Relaxed structures from a DFT study of these cases:
- (dimethylamino)trimethylsilane adsorbed on α-cristobalite SiO2(101) with 4.9 Cl per nm²
- the reaction Cl* + SiMe3(NMe2) → NMe2* + SiMe3Cl (SiMe3(NMe2) = (dimethylamino)trimethylsilane) on α-cristobalite SiO2(101) with 4.9 Cl per nm²
- the reaction SiMe3(NMe2) → SiMe3* + NMe2* (opening one of the surface's Si-O bonds; SiMe3(NMe2) = (dimethylamino)trimethylsilane) on α-cristobalite SiO2(101) with 4.9 Cl per nm²

They can include metastable forms and reference structures, such as a clean host or a free molecule. Learned potentials proposed many of the starting structures, and made any amorphous part.

A slab (C5Cl8H23NO56Si33), relaxed in r2SCAN+rVV10 with the first 40 atoms held:
126
Lattice="12.8567 0 0 -2.0524 12.6918 0 0 0 30" pbc="T T F"
H 7.08 2.814 6
H 3.353 5.987 6
H -0.375 9.16 6
H 8.755 12.333 6
H 1.73 0.184 6.474
H 10.859 3.357 6.474
H 7.132 6.53 6.474
H 3.405 9.703 6.474
O 5.86 1.102 7.332
O 2.133 4.275 7.332
O 11.262 7.448 7.332
O 7.535 10.621 7.332
Si 6.589 2.542 7.355
Si 2.862 5.715 7.355
Si -0.866 8.888 7.355
Si 8.264 12.061 7.355
Si 2.254 0.294 7.843
O 9.266 0.518 7.774
Si 11.383 3.467 7.843
O 5.539 3.691 7.774
Si 7.656 6.64 7.843
O 1.812 6.864 7.774
Si 3.929 9.813 7.843
O 10.942 10.037 7.774
O 0 2.816 7.898
O 9.129 5.989 7.898
O 5.402 9.162 7.898
O 1.675 12.335 7.898
Si 5.232 0.017 8.345
O 2.383 1.84 8.29
Si 1.505 3.19 8.345
O 11.512 5.013 8.29
Si 10.634 6.363 8.345
O 7.785 8.186 8.29
Si 6.907 9.536 8.345
O 4.058 11.358 8.29
O 7.806 2.577 8.414
O 4.078 5.75 8.414
O 0.351 8.923 8.414
O 9.48 12.096 8.414
Si 9.103 1.718 8.844
Si 5.376 4.891 8.843
Si 1.648 8.064 8.844
Si 10.777 11.238 8.842
O 10.407 2.674 8.866
O 6.68 5.847 8.866
O 2.953 9.019 8.865
O -0.776 12.193 8.866
O 5.273 0.666 9.827
O 1.539 3.811 9.837
O 10.667 6.99 9.837
O 6.938 10.161 9.837
O 8.907 1.113 10.325
O 5.178 4.287 10.325
O 1.451 7.46 10.326
O 10.573 10.63 10.321
Si 4.772 0.383 11.333
O 1.999 11.63 11.321
O 0.308 2.128 11.409
Si 1.049 3.56 11.353
O 9.455 5.292 11.397
Si 10.18 6.732 11.353
O 5.735 8.459 11.405
Si 6.455 9.902 11.354
O 11.045 0.61 11.799
Si 9.57 1.269 11.791
O 3.722 1.521 11.789
O 7.325 3.787 11.786
Si 5.847 4.438 11.788
O 0.015 4.724 11.776
O 3.596 6.965 11.791
Si 2.121 7.624 11.789
O 9.136 7.882 11.789
O -0.129 10.132 11.765
Si -1.604 10.789 11.778
O 5.408 11.047 11.792
O 9.721 2.824 12.198
O 5.988 5.992 12.205
O 2.27 9.181 12.188
O -1.458 12.345 12.182
Si 12.53 0.966 12.325
Si 8.807 4.143 12.321
Si 5.078 7.314 12.327
Si 1.357 10.504 12.28
O 6.017 0.438 12.36
O 2.304 3.621 12.366
O 11.434 6.804 12.369
O 7.713 9.979 12.363
O 8.617 0.507 12.841
Si 3.579 2.748 12.834
O 4.905 3.661 12.837
Si -0.142 5.938 12.832
O 1.176 6.864 12.849
Si 8.988 9.108 12.834
O 10.314 10.024 12.839
Si 5.246 12.273 12.835
Cl 8.727 4.749 14.249
Cl 1.286 11.173 14.179
Cl 12.461 1.542 14.262
Cl 4.992 7.916 14.256
Cl 3.299 2.08 14.716
Cl -0.421 5.227 14.698
Cl 8.708 8.436 14.713
Cl 4.962 11.599 14.714
H -0.642 8.802 14.866
H -1.64 10.915 15.572
H 0.524 7.994 15.924
C -0.39 8.587 15.918
H 2.822 9.405 16.154
H -1.204 7.963 16.317
C -1.393 10.653 16.611
N -0.218 9.813 16.66
H 1.696 12.309 16.907
H 10.579 10.159 17.039
H 2.46 8.056 17.237
C 2.577 9.14 17.185
H -1.23 11.584 17.156
H 3.437 9.4 17.809
Si 1.066 10.063 17.79
C 1.443 11.894 17.885
H 0.613 12.476 18.291
H 2.299 12.058 18.546
H 0.426 8.392 19.52
C 0.642 9.464 19.516
H -0.239 9.978 19.909
H 1.464 9.638 20.216

A slab (C5Cl8H23NO56Si33), relaxed in r2SCAN+rVV10 with the first 40 atoms held:
126
Lattice="12.8567 0 0 -2.0524 12.6918 0 0 0 30" pbc="T T F"
H 7.08 2.814 6
H 3.353 5.987 6
H -0.375 9.16 6
H 8.755 12.333 6
H 1.73 0.184 6.474
H 10.859 3.357 6.474
H 7.132 6.53 6.474
H 3.405 9.703 6.474
O 5.86 1.102 7.332
O 2.133 4.275 7.332
O 11.262 7.448 7.332
O 7.535 10.621 7.332
Si 6.589 2.542 7.355
Si 2.862 5.715 7.355
Si -0.866 8.888 7.355
Si 8.264 12.061 7.355
Si 2.254 0.294 7.843
O 9.266 0.518 7.774
Si 11.383 3.467 7.843
O 5.539 3.691 7.774
Si 7.656 6.64 7.843
O 1.812 6.864 7.774
Si 3.929 9.813 7.843
O 10.942 10.037 7.774
O 0 2.816 7.898
O 9.129 5.989 7.898
O 5.402 9.162 7.898
O 1.675 12.335 7.898
Si 5.232 0.017 8.345
O 2.383 1.84 8.29
Si 1.505 3.19 8.345
O 11.512 5.013 8.29
Si 10.634 6.363 8.345
O 7.785 8.186 8.29
Si 6.907 9.536 8.345
O 4.058 11.358 8.29
O 7.806 2.577 8.414
O 4.078 5.75 8.414
O 0.351 8.923 8.414
O 9.48 12.096 8.414
Si 9.104 1.718 8.845
Si 5.376 4.892 8.842
Si 1.649 8.064 8.842
Si 10.778 11.238 8.845
O 10.407 2.674 8.866
O 6.68 5.847 8.866
O 2.952 9.02 8.866
O -0.774 12.193 8.866
O 5.26 0.652 9.831
O 1.536 3.831 9.831
O 10.675 6.983 9.835
O 6.938 10.161 9.838
O 8.912 1.107 10.325
O 5.175 4.288 10.323
O 1.447 7.456 10.321
O 10.581 10.646 10.331
Si 4.762 0.387 11.341
O 0.31 2.108 11.335
Si 1.033 3.554 11.34
Si 10.169 6.733 11.344
O 9.429 5.301 11.402
O 5.705 8.467 11.388
Si 6.441 9.904 11.352
O 1.986 11.636 11.372
O 9.131 7.9 11.74
O 11.041 0.616 11.825
Si 9.565 1.272 11.795
O 3.715 1.532 11.781
O 7.309 3.786 11.799
Si 5.836 4.445 11.789
O -0.013 4.696 11.796
O 3.585 6.956 11.796
Si 2.11 7.614 11.786
O -0.144 10.142 11.81
Si -1.621 10.797 11.802
O 5.401 11.059 11.787
O 9.714 2.83 12.186
O 5.985 6.001 12.197
O 2.256 9.17 12.188
O -1.478 12.35 12.228
Si 12.533 0.992 12.311
Si 8.794 4.144 12.323
Si 5.068 7.319 12.32
Si 1.349 10.494 12.313
O 6.015 0.459 12.354
O 2.278 3.61 12.367
O 11.417 6.798 12.366
O 7.686 9.96 12.379
O 8.606 0.517 12.845
Si 3.564 2.754 12.831
O 4.88 3.682 12.835
Si -0.163 5.929 12.835
O 1.161 6.848 12.835
Si 8.97 9.09 12.824
O 10.286 10.022 12.845
Si 5.236 12.283 12.832
Cl 12.525 1.706 14.203
Cl 4.998 7.932 14.246
Cl 1.314 11.116 14.236
Cl 8.727 4.719 14.26
Cl 3.306 2.075 14.711
Cl -0.443 5.281 14.723
Cl 8.71 8.318 14.665
Cl 4.911 11.612 14.704
H 9.208 11.76 14.709
H 7.722 11.026 15.31
H 10.024 0.076 15.458
H -1.328 9.328 15.549
H -1.434 11.091 15.549
C 8.468 11.796 15.513
C -1.377 10.214 16.2
H -0.426 10.271 16.75
H 0.244 0.54 17.015
N 10.34 10.156 17.085
Si 9.266 11.503 17.183
H 10.359 8.068 17.333
H 11.608 1.249 17.623
C 12.248 0.364 17.674
C 10.345 8.99 17.933
H 7.365 10.24 18.176
C 7.936 11.134 18.439
H 7.233 11.97 18.476
H 9.457 8.963 18.564
H 11.227 8.961 18.59
H 12.633 0.285 18.694
H 8.337 10.999 19.446

A slab (C5Cl8H23NO56Si33), relaxed in r2SCAN+rVV10 with the first 40 atoms held:
126
Lattice="12.8567 0 0 -2.0524 12.6918 0 0 0 30" pbc="T T F"
H 7.08 2.814 6
H 3.353 5.987 6
H -0.375 9.16 6
H 8.755 12.333 6
H 1.73 0.184 6.474
H 10.859 3.357 6.474
H 7.132 6.53 6.474
H 3.405 9.703 6.474
O 5.86 1.102 7.332
O 2.133 4.275 7.332
O 11.262 7.448 7.332
O 7.535 10.621 7.332
Si 6.589 2.542 7.355
Si 2.862 5.715 7.355
Si -0.866 8.888 7.355
Si 8.264 12.061 7.355
Si 2.254 0.294 7.843
O 9.266 0.518 7.774
Si 11.383 3.467 7.843
O 5.539 3.691 7.774
Si 7.656 6.64 7.843
O 1.812 6.864 7.774
Si 3.929 9.813 7.843
O 10.942 10.037 7.774
O 0 2.816 7.898
O 9.129 5.989 7.898
O 5.402 9.162 7.898
O 1.675 12.335 7.898
Si 5.232 0.017 8.345
O 2.383 1.84 8.29
Si 1.505 3.19 8.345
O 11.512 5.013 8.29
Si 10.634 6.363 8.345
O 7.785 8.186 8.29
Si 6.907 9.536 8.345
O 4.058 11.358 8.29
O 7.806 2.577 8.414
O 4.078 5.75 8.414
O 0.351 8.923 8.414
O 9.48 12.096 8.414
Si 9.103 1.718 8.843
Si 5.375 4.891 8.843
Si 1.648 8.064 8.845
Si 10.778 11.238 8.842
O 10.407 2.674 8.866
O 6.68 5.846 8.865
O 2.952 9.02 8.865
O -0.775 12.193 8.866
O 5.268 0.645 9.834
O 1.54 3.816 9.836
O 10.662 6.989 9.836
O 6.948 10.178 9.829
O 8.905 1.117 10.326
O 5.175 4.283 10.322
O 1.45 7.466 10.329
O 10.578 10.632 10.323
Si 4.771 0.387 11.347
O 5.722 8.464 11.343
Si 6.447 9.905 11.338
O 0.313 2.125 11.396
Si 1.048 3.561 11.351
O 9.453 5.292 11.405
Si 10.176 6.733 11.352
O 1.986 11.641 11.386
O 11.046 0.616 11.794
Si 9.569 1.27 11.791
O 3.735 1.547 11.774
O 7.318 3.788 11.787
Si 5.844 4.448 11.784
O 0.006 4.716 11.778
O 3.596 6.968 11.79
Si 2.12 7.622 11.793
O 9.132 7.883 11.788
O -0.138 10.132 11.791
Si -1.613 10.792 11.786
O 5.399 11.05 11.78
O 9.713 2.824 12.205
O 5.996 6.005 12.177
O 2.26 9.177 12.208
O -1.463 12.348 12.189
Si 12.53 0.973 12.32
Si 8.798 4.144 12.325
Si 5.087 7.33 12.297
Si 1.344 10.496 12.319
O 6.022 0.449 12.365
O 2.297 3.626 12.372
O 11.435 6.81 12.36
O 7.691 9.965 12.365
O 8.622 0.499 12.84
Si 3.58 2.761 12.832
O 4.897 3.69 12.844
Si -0.149 5.936 12.828
O 1.177 6.85 12.848
Si 8.975 9.107 12.834
O 10.293 10.033 12.839
Si 5.247 12.271 12.831
Cl 5.042 7.958 14.213
Cl 1.262 11.124 14.238
Cl 12.46 1.57 14.251
Cl 8.707 4.749 14.253
Cl 3.309 2.051 14.698
Cl -0.456 5.24 14.697
Cl 8.705 8.431 14.714
Cl 4.964 11.588 14.707
H 3.666 5.51 15.329
H 2.16 8.335 15.377
H 2.223 4.892 16.136
H 0.838 7.55 16.244
C 3.203 5.344 16.306
C 1.795 8.063 16.37
H 3.806 4.608 16.841
H 6.587 7.481 16.935
H 1.594 8.986 16.917
H 5.463 9.616 17.147
H 5.68 5.983 17.153
Si 3.002 6.943 17.254
N 4.541 7.737 17.322
C 5.777 7.01 17.508
H 3.737 9.667 17.521
C 4.663 9.124 17.717
H 6.098 6.979 18.561
H 4.906 9.241 18.785
H 1.347 6.037 18.885
C 2.312 6.547 18.953
H 2.989 5.897 19.513
H 2.163 7.455 19.543

A slab (C5Cl8H23NO56Si33), relaxed in r2SCAN+rVV10 with the first 40 atoms held:
126
Lattice="12.8567 0 0 -2.0524 12.6918 0 0 0 30" pbc="T T F"
H 7.08 2.814 6
H 3.353 5.987 6
H -0.375 9.16 6
H 8.755 12.333 6
H 1.73 0.184 6.474
H 10.859 3.357 6.474
H 7.132 6.53 6.474
H 3.405 9.703 6.474
O 5.86 1.102 7.332
O 2.133 4.275 7.332
O 11.262 7.448 7.332
O 7.535 10.621 7.332
Si 6.589 2.542 7.355
Si 2.862 5.715 7.355
Si -0.866 8.888 7.355
Si 8.264 12.061 7.355
Si 2.254 0.294 7.843
O 9.266 0.518 7.774
Si 11.383 3.467 7.843
O 5.539 3.691 7.774
Si 7.656 6.64 7.843
O 1.812 6.864 7.774
Si 3.929 9.813 7.843
O 10.942 10.037 7.774
O 0 2.816 7.898
O 9.129 5.989 7.898
O 5.402 9.162 7.898
O 1.675 12.335 7.898
Si 5.232 0.017 8.345
O 2.383 1.84 8.29
Si 1.505 3.19 8.345
O 11.512 5.013 8.29
Si 10.634 6.363 8.345
O 7.785 8.186 8.29
Si 6.907 9.536 8.345
O 4.058 11.358 8.29
O 7.806 2.577 8.414
O 4.078 5.75 8.414
O 0.351 8.923 8.414
O 9.48 12.096 8.414
Si 9.104 1.719 8.843
Si 5.376 4.891 8.843
Si 1.648 8.064 8.844
Si 10.778 11.238 8.843
O 10.407 2.674 8.867
O 6.68 5.846 8.866
O 2.952 9.02 8.866
O -0.775 12.193 8.866
O 5.266 0.646 9.834
O 1.539 3.816 9.835
O 10.665 6.988 9.837
O 6.947 10.18 9.829
O 8.906 1.115 10.324
O 5.177 4.285 10.323
O 1.448 7.464 10.327
O 10.58 10.631 10.324
Si 4.777 0.38 11.347
O 5.74 8.448 11.335
Si 6.453 9.896 11.338
O 0.33 2.118 11.403
Si 1.056 3.557 11.352
O 9.473 5.282 11.409
Si 10.188 6.727 11.355
O 1.995 11.632 11.383
O 11.055 0.613 11.783
Si 9.576 1.262 11.788
O 3.735 1.53 11.787
O 7.33 3.789 11.776
Si 5.852 4.441 11.783
O 0.011 4.707 11.787
O 3.603 6.965 11.773
Si 2.127 7.616 11.787
O 9.138 7.869 11.796
O -0.133 10.128 11.79
Si -1.608 10.785 11.787
O 5.399 11.03 11.793
O 9.717 2.814 12.211
O 5.996 5.995 12.192
O 2.265 9.17 12.205
O -1.459 12.34 12.196
Si 12.536 0.967 12.321
Si 8.808 4.137 12.324
Si 5.091 7.324 12.29
Si 1.35 10.49 12.317
O 6.033 0.442 12.359
O 2.314 3.631 12.362
O 11.449 6.807 12.362
O 7.701 9.958 12.361
O 8.634 0.482 12.834
Si 3.587 2.756 12.832
O 4.915 3.668 12.84
Si -0.137 5.932 12.832
O 1.193 6.841 12.846
Si 8.98 9.098 12.836
O 10.301 10.021 12.84
Si 5.253 12.262 12.832
Cl 5.032 7.971 14.197
Cl 1.275 11.117 14.237
Cl 12.452 1.564 14.251
Cl 8.708 4.741 14.252
Cl 3.296 2.075 14.706
Cl -0.431 5.243 14.706
Cl 8.699 8.427 14.716
Cl 4.967 11.603 14.715
H 4.262 5.158 15.283
H 2.153 8.24 15.458
H 2.656 5.533 15.926
C 3.695 5.35 16.207
H 6.24 6.086 16.369
H 1.117 7.226 16.467
C 1.83 8.053 16.485
H 3.728 4.423 16.799
H 1.287 8.937 16.829
N 4.25 6.477 16.919
H 4.884 9.48 16.87
C 5.637 6.273 17.27
Si 3.28 7.724 17.619
H 6.047 7.154 17.764
C 4.334 9.263 17.788
H 5.777 5.41 17.939
H 3.697 10.124 18.005
H 5.058 9.187 18.603
H 1.984 6.385 19.266
C 2.62 7.272 19.315
H 2.026 8.081 19.749
H 3.437 7.054 20.007

A slab (C5Cl8H23NO56Si33), relaxed in r2SCAN+rVV10 with the first 40 atoms held:
126
Lattice="12.8567 0 0 -2.0524 12.6918 0 0 0 30" pbc="T T F"
H 7.08 2.814 6
H 3.353 5.987 6
H -0.375 9.16 6
H 8.755 12.333 6
H 1.73 0.184 6.474
H 10.859 3.357 6.474
H 7.132 6.53 6.474
H 3.405 9.703 6.474
O 5.86 1.102 7.332
O 2.133 4.275 7.332
O 11.262 7.448 7.332
O 7.535 10.621 7.332
Si 6.589 2.542 7.355
Si 2.862 5.715 7.355
Si -0.866 8.888 7.355
Si 8.264 12.061 7.355
Si 2.254 0.294 7.843
O 9.266 0.518 7.774
Si 11.383 3.467 7.843
O 5.539 3.691 7.774
Si 7.656 6.64 7.843
O 1.812 6.864 7.774
Si 3.929 9.813 7.843
O 10.942 10.037 7.774
O 0 2.816 7.898
O 9.129 5.989 7.898
O 5.402 9.162 7.898
O 1.675 12.335 7.898
Si 5.232 0.017 8.345
O 2.383 1.84 8.29
Si 1.505 3.19 8.345
O 11.512 5.013 8.29
Si 10.634 6.363 8.345
O 7.785 8.186 8.29
Si 6.907 9.536 8.345
O 4.058 11.358 8.29
O 7.806 2.577 8.414
O 4.078 5.75 8.414
O 0.351 8.923 8.414
O 9.48 12.096 8.414
Si 9.104 1.719 8.843
Si 5.376 4.891 8.842
Si 1.648 8.064 8.843
Si 10.778 11.238 8.843
O 10.407 2.675 8.867
O 6.68 5.846 8.866
O 2.952 9.02 8.866
O -0.775 12.194 8.866
O 5.264 0.642 9.837
O 1.539 3.815 9.836
O 10.662 6.988 9.836
O 6.951 10.186 9.826
O 8.907 1.116 10.325
O 5.175 4.284 10.322
O 1.447 7.46 10.324
O 10.582 10.631 10.323
O 5.729 8.45 11.307
Si 6.447 9.895 11.331
Si 4.774 0.384 11.352
O 0.329 2.121 11.407
Si 1.056 3.561 11.354
O 9.473 5.28 11.41
Si 10.184 6.727 11.354
O 1.979 11.643 11.397
O 11.054 0.615 11.787
Si 9.574 1.261 11.79
O 3.742 1.543 11.791
O 7.328 3.79 11.776
Si 5.853 4.447 11.78
O 0.012 4.713 11.786
O 3.599 6.96 11.774
Si 2.125 7.618 11.784
O 9.133 7.868 11.795
O -0.138 10.125 11.801
Si -1.612 10.786 11.789
O 5.394 11.028 11.789
O 9.712 2.812 12.217
O 6.001 6.003 12.178
O 2.269 9.174 12.188
O -1.46 12.341 12.197
Si 12.536 0.969 12.323
Si 8.806 4.137 12.326
Si 5.091 7.328 12.273
Si 1.347 10.487 12.322
O 6.03 0.438 12.365
O 2.312 3.635 12.366
O 11.445 6.812 12.359
O 7.688 9.948 12.363
O 8.632 0.477 12.833
Si 3.589 2.768 12.837
O 4.913 3.686 12.844
Si -0.14 5.938 12.831
O 1.185 6.853 12.845
Si 8.974 9.096 12.835
O 10.289 10.025 12.838
Si 5.252 12.257 12.832
Cl 5.05 7.996 14.172
Cl 12.455 1.565 14.254
Cl 8.7 4.744 14.253
Cl 1.282 11.081 14.254
Cl 3.309 2.09 14.714
Cl -0.437 5.255 14.705
Cl 8.703 8.427 14.718
Cl 4.973 11.591 14.715
H 3.095 5.642 14.904
H 5.4 5.104 15.475
C 2.881 5.833 15.969
H 2.126 6.619 16.011
H 3.098 9.142 16.203
H 2.437 4.911 16.374
C 5.135 5.248 16.534
N 4.08 6.225 16.668
H 6.215 8.539 16.828
H 4.844 4.263 16.93
H 6.036 5.57 17.058
C 2.939 8.854 17.245
H 1.897 8.546 17.353
Si 4.144 7.532 17.796
C 5.881 8.233 17.822
H 3.074 9.748 17.861
H 6.615 7.53 18.221
H 5.905 9.117 18.466
C 3.705 7.004 19.541
H 2.681 6.626 19.592
H 4.368 6.206 19.886
H 3.789 7.832 20.25

A slab (C5Cl8H23NO56Si33), relaxed in r2SCAN+rVV10 with the first 40 atoms held:
126
Lattice="12.8567 0 0 -2.0524 12.6918 0 0 0 30" pbc="T T F"
H 7.08 2.814 6
H 3.353 5.987 6
H -0.375 9.16 6
H 8.755 12.333 6
H 1.73 0.184 6.474
H 10.859 3.357 6.474
H 7.132 6.53 6.474
H 3.405 9.703 6.474
O 5.86 1.102 7.332
O 2.133 4.275 7.332
O 11.262 7.448 7.332
O 7.535 10.621 7.332
Si 6.589 2.542 7.355
Si 2.862 5.715 7.355
Si -0.866 8.888 7.355
Si 8.264 12.061 7.355
Si 2.254 0.294 7.843
O 9.266 0.518 7.774
Si 11.383 3.467 7.843
O 5.539 3.691 7.774
Si 7.656 6.64 7.843
O 1.812 6.864 7.774
Si 3.929 9.813 7.843
O 10.942 10.037 7.774
O 0 2.816 7.898
O 9.129 5.989 7.898
O 5.402 9.162 7.898
O 1.675 12.335 7.898
Si 5.232 0.017 8.345
O 2.383 1.84 8.29
Si 1.505 3.19 8.345
O 11.512 5.013 8.29
Si 10.634 6.363 8.345
O 7.785 8.186 8.29
Si 6.907 9.536 8.345
O 4.058 11.358 8.29
O 7.806 2.577 8.414
O 4.078 5.75 8.414
O 0.351 8.923 8.414
O 9.48 12.096 8.414
Si 9.103 1.719 8.843
Si 5.375 4.891 8.843
Si 1.649 8.064 8.845
Si 10.778 11.238 8.842
O 10.407 2.674 8.866
O 6.68 5.846 8.865
O 2.952 9.02 8.865
O -0.775 12.193 8.866
O 5.269 0.646 9.833
O 1.54 3.816 9.836
O 10.661 6.992 9.835
O 6.947 10.176 9.83
O 8.905 1.116 10.325
O 5.175 4.282 10.322
O 1.452 7.467 10.331
O 10.577 10.632 10.323
Si 4.771 0.39 11.345
Si 6.446 9.908 11.34
O 0.313 2.128 11.398
Si 1.048 3.563 11.352
O 9.45 5.296 11.402
Si 10.174 6.737 11.351
O 5.718 8.469 11.354
O 1.986 11.644 11.385
O 11.046 0.617 11.795
Si 9.57 1.274 11.79
O 3.734 1.551 11.77
O 7.319 3.787 11.787
Si 5.844 4.448 11.784
O 0.007 4.72 11.778
O 3.595 6.969 11.8
Si 2.119 7.625 11.796
O 9.13 7.887 11.788
O -0.139 10.134 11.791
Si -1.613 10.794 11.786
O 5.401 11.058 11.777
O 9.716 2.829 12.199
O 5.998 6.006 12.173
O 2.26 9.18 12.21
O -1.463 12.35 12.189
Si 12.53 0.975 12.321
Si 8.799 4.146 12.322
Si 5.088 7.329 12.304
Si 1.343 10.5 12.319
O 6.021 0.454 12.365
O 2.296 3.629 12.373
O 11.434 6.813 12.358
O 7.691 9.969 12.367
O 8.621 0.507 12.841
Si 3.579 2.763 12.831
O 4.897 3.691 12.844
Si -0.151 5.939 12.828
Si 8.974 9.11 12.835
O 10.293 10.035 12.84
Si 5.247 12.277 12.829
O 1.174 6.855 12.85
Cl 5.051 7.941 14.225
Cl 1.261 11.131 14.237
Cl 12.459 1.571 14.252
Cl 8.711 4.749 14.251
Cl 3.31 2.045 14.694
Cl -0.463 5.244 14.696
Cl 8.704 8.433 14.715
Cl 4.967 11.59 14.703
H 3.331 5.608 15.148
H 2.15 8.452 15.438
H 2.166 4.8 16.198
C 3.1 5.366 16.189
H 0.806 7.594 16.191
C 1.753 8.101 16.393
H 3.883 4.697 16.553
H 5.564 9.429 16.921
H 1.528 8.976 17.007
H 3.815 9.649 17.023
Si 2.932 6.916 17.223
H 6.521 7.198 17.208
N 4.479 7.685 17.345
C 4.659 9.114 17.459
H 5.473 5.876 17.734
C 5.636 6.952 17.812
H 4.773 9.446 18.503
H 1.264 5.96 18.812
C 2.248 6.428 18.9
H 5.881 7.179 18.861
H 2.905 5.715 19.405
H 2.145 7.299 19.552

A slab (C2Cl7H14NO56Si32), relaxed in r2SCAN+rVV10 with the first 40 atoms held:
112
Lattice="12.8567 0 0 -2.0524 12.6918 0 0 0 30" pbc="T T F"
H 7.08 2.814 6
H 3.353 5.987 6
H -0.375 9.16 6
H 8.755 12.333 6
H 1.73 0.184 6.474
H 10.859 3.357 6.474
H 7.132 6.53 6.474
H 3.405 9.703 6.474
O 5.86 1.102 7.332
O 2.133 4.275 7.332
O 11.262 7.448 7.332
O 7.535 10.621 7.332
Si 6.589 2.542 7.355
Si 2.862 5.715 7.355
Si -0.866 8.888 7.355
Si 8.264 12.061 7.355
Si 2.254 0.295 7.843
O 9.267 0.518 7.774
Si 11.383 3.467 7.843
O 5.539 3.691 7.774
Si 7.656 6.64 7.843
O 1.812 6.864 7.774
Si 3.929 9.813 7.843
O 10.941 10.037 7.774
O 0 2.816 7.898
O 9.129 5.989 7.898
O 5.402 9.162 7.898
O 1.675 12.335 7.898
Si 5.232 0.017 8.345
O 2.383 1.84 8.29
Si 1.505 3.19 8.345
O 11.512 5.013 8.29
Si 10.634 6.363 8.345
O 7.785 8.186 8.29
Si 6.907 9.536 8.345
O 4.058 11.358 8.29
O 7.806 2.577 8.414
O 4.078 5.75 8.414
O 0.351 8.923 8.414
O 9.481 12.096 8.414
Si 9.105 1.72 8.845
Si 5.373 4.891 8.838
Si 1.65 8.066 8.836
Si 10.778 11.235 8.84
O 10.408 2.675 8.866
O 6.679 5.845 8.866
O 2.952 9.023 8.863
O -0.776 12.193 8.866
O 5.277 0.66 9.829
O 1.507 3.812 9.841
O 10.69 6.97 9.846
O 6.95 10.166 9.832
O 8.924 1.126 10.335
O 5.146 4.276 10.31
O 1.462 7.457 10.312
O 10.587 10.602 10.311
Si 4.804 0.385 11.346
Si 1.076 3.584 11.382
O 9.499 5.276 11.426
Si 10.247 6.708 11.379
O 5.805 8.447 11.42
Si 6.504 9.897 11.357
O 2.024 11.64 11.366
O 0.377 2.132 11.486
O 7.346 3.763 11.648
Si 5.871 4.417 11.745
O 3.648 6.967 11.717
O -0.086 10.105 11.738
O 11.087 0.634 11.78
Si 9.602 1.269 11.797
O 3.757 1.518 11.812
Si 2.17 7.624 11.752
O 9.192 7.859 11.808
Si -1.563 10.759 11.756
O 5.446 11.027 11.806
O 0.037 4.707 11.874
O 2.337 9.184 12.147
O -1.413 12.321 12.125
O 9.719 2.818 12.249
O 6.028 5.968 12.163
O 6.07 0.44 12.348
Si 12.578 0.934 12.325
O 2.386 3.668 12.327
Si 8.783 4.129 12.287
Si 5.119 7.288 12.295
O 7.78 9.981 12.342
Si 1.39 10.477 12.278
O 11.484 6.765 12.404
O 8.67 0.478 12.845
Si 3.622 2.768 12.828
O 4.978 3.64 12.836
O 1.247 6.89 12.827
Si 9.041 9.098 12.83
O 10.372 10.008 12.842
Si 5.287 12.262 12.835
Si -0.061 5.944 12.939
Cl 8.468 4.732 14.198
Cl 4.993 7.844 14.239
Cl 1.289 11.076 14.21
Cl 12.502 1.356 14.304
H 11.253 4.023 14.291
N -0.109 5.479 14.552
Cl 3.298 2.131 14.716
Cl 8.734 8.449 14.717
Cl 4.987 11.598 14.716
C 11.736 4.589 15.086
H 1.401 6.802 15.187
H 10.966 5.138 15.638
C 0.646 6.143 15.605
H 12.196 3.867 15.768
H 1.147 5.396 16.228
H -0.014 6.735 16.252
